Relaxed structures: R-3m Ge4As2Te7(0001) on P42/nmc HfO2(101)

3 cells of Ge4As2Te7(0001) on 2 of HfO2(101), with [1-100] along [010]; the film is strained by +0.8% and −0.6% in the plane and +0.2% along its normal. The learned potential PET-MAD placed the film on the substrate, for up to three pairs of terminations. DFT then relaxed up to 6 Å on each side of the interface, with the rest of the substrate held and the rest of the film rigid, and the same atoms of each slab alone.

The interface (6 As, 12 Ge, 28 Hf, 56 O and 21 Te atoms), relaxed in r2SCAN+rVV10:
123
Lattice="-7.1284 0 0 -3.5642 -6.265 0 0 0 56" pbc="T T F"
O -5.362 -0.582 6.704
O -1.798 -0.582 6.704
O -7.128 -4.027 6.907
O -3.564 -4.027 6.907
Hf -8.917 -4.963 7.538
Hf -5.352 -4.963 7.538
Hf -7.116 -1.741 7.635
Hf -3.552 -1.741 7.635
O -5.343 -2.621 8.219
O -1.778 -2.621 8.219
O -7.134 -6.151 8.464
O -3.57 -6.151 8.464
O -8.915 -4.756 9.606
O -5.35 -4.756 9.606
O -7.126 -2.003 9.869
O -3.562 -2.003 9.869
Hf -7.127 -5.988 10.508
Hf -3.563 -5.988 10.508
Hf -5.347 -2.885 10.464
Hf -1.783 -2.885 10.464
O -5.346 -0.586 11.092
O -1.782 -0.586 11.092
O -7.128 -4.116 11.359
O -3.564 -4.116 11.359
O -5.346 -2.7 12.549
O -1.782 -2.7 12.549
O -7.129 -6.243 12.833
O -3.564 -6.243 12.833
Hf -7.128 -3.965 13.423
Hf -3.564 -3.965 13.423
Hf -5.346 -0.832 13.423
Hf -1.782 -0.832 13.423
O -8.911 -4.819 14.014
O -5.346 -4.819 14.014
O -7.128 -2.097 14.298
O -3.564 -2.097 14.298
O -5.346 -0.672 15.48
O -1.782 -0.672 15.48
O -7.128 -4.215 15.764
O -3.564 -4.215 15.764
Hf -8.911 -5.069 16.355
Hf -5.346 -5.069 16.355
Hf -7.129 -1.937 16.355
Hf -3.564 -1.937 16.355
O -5.346 -2.791 16.945
O -1.782 -2.791 16.945
O -7.128 -0.069 17.23
O -3.564 -0.069 17.23
O -8.911 -4.909 18.411
O -5.346 -4.909 18.411
O -7.128 -2.188 18.695
O -3.564 -2.188 18.695
Hf -7.128 -6.174 19.286
Hf -3.564 -6.174 19.286
Hf -5.346 -3.042 19.286
Hf -1.782 -3.042 19.286
O -5.346 -0.763 19.877
O -1.782 -0.763 19.877
O -7.128 -4.306 20.161
O -3.564 -4.306 20.161
O -5.341 -2.895 21.34
O -1.896 -2.86 21.347
O -7.064 -0.12 21.617
O -3.575 -0.195 21.671
Hf -7.025 -4.151 22.234
Hf -3.534 -4.144 22.234
Hf -1.706 -0.981 22.172
Hf -5.341 -1.056 22.263
O -5.294 -5.067 22.733
O -8.841 -4.899 22.919
O -7.158 -2.273 23.026
O -3.777 -2.338 23.227
O -1.832 -0.928 24.198
O -5.648 -0.739 24.279
O -6.938 -4.307 24.529
O -3.591 -4.53 24.685
Hf -8.714 -5.144 25.041
Hf -7.079 -2.092 25.144
Hf -3.542 -2.165 25.222
Hf -5.293 -5.497 25.273
O -8.88 -3.113 25.729
O -5.313 -2.784 25.932
O -3.647 -0.187 25.897
O -0.499 -0.49 26.285
Te -9.501 -6.058 28.543
Te -6.002 -4.191 28.494
Te -2.511 -1.908 28.655
As -7.281 -5.963 30.06
As -3.693 -3.876 30.083
As -7.309 -1.692 30.174
Te -4.777 -6.157 31.989
Te -8.366 -4.013 31.967
Te -4.824 -1.997 31.989
Ge -9.606 -5.999 33.66
Ge -6.042 -3.911 33.66
Ge -2.477 -1.823 33.66
Te -7.143 -6.171 35.466
Te -3.579 -4.083 35.466
Te -7.143 -1.994 35.466
Ge -4.85 -6.01 37.168
Ge -8.414 -3.922 37.168
Ge -4.85 -1.833 37.168
Te -9.522 -6.168 38.949
Te -5.958 -4.08 38.949
Te -2.393 -1.992 38.949
Ge -7.232 -6.01 40.704
Ge -3.668 -3.921 40.704
Ge -7.232 -1.833 40.704
Te -4.77 -6.162 42.434
Te -8.334 -4.074 42.434
Te -4.77 -1.986 42.434
Ge -9.616 -6.011 44.225
Ge -6.052 -3.923 44.225
Ge -2.488 -1.834 44.225
Te -7.146 -6.145 45.901
Te -3.581 -4.056 45.901
Te -7.146 -1.968 45.901
As -4.837 -6.026 47.734
As -8.401 -3.937 47.734
As -4.837 -1.849 47.734
Te -9.502 -6.148 49.275
Te -5.938 -4.06 49.275
Te -2.373 -1.971 49.275

The strained slab of R-3m Ge4As2Te7(0001) alone (6 As, 12 Ge and 21 Te atoms), relaxed in r2SCAN+rVV10:
39
Lattice="-7.1284 0 0 -3.5642 -6.265 0 0 0 34.56" pbc="T T F"
Te -9.606 -6.084 6.933
Te -6.042 -3.995 6.933
Te -2.477 -1.907 6.933
As -7.315 -5.884 8.452
As -3.75 -3.796 8.452
As -7.314 -1.707 8.452
Te -4.831 -6.094 10.327
Te -8.395 -4.005 10.326
Te -4.831 -1.917 10.327
Ge -9.637 -5.95 12
Ge -6.073 -3.862 12
Ge -2.509 -1.773 12
Te -7.175 -6.122 13.806
Te -3.61 -4.034 13.806
Te -7.175 -1.945 13.806
Ge -4.881 -5.961 15.509
Ge -8.446 -3.872 15.509
Ge -4.881 -1.784 15.509
Te -9.554 -6.119 17.29
Te -5.989 -4.031 17.29
Te -2.425 -1.942 17.29
Ge -7.264 -5.96 19.045
Ge -3.7 -3.872 19.045
Ge -7.264 -1.784 19.045
Te -4.802 -6.113 20.775
Te -8.366 -4.025 20.775
Te -4.802 -1.936 20.775
Ge -9.648 -5.962 22.565
Ge -6.084 -3.873 22.565
Ge -2.52 -1.785 22.565
Te -7.177 -6.096 24.241
Te -3.613 -4.007 24.241
Te -7.177 -1.919 24.241
As -4.869 -5.976 26.075
As -8.433 -3.888 26.075
As -4.869 -1.8 26.075
Te -9.533 -6.099 27.615
Te -5.969 -4.01 27.615
Te -2.405 -1.922 27.615
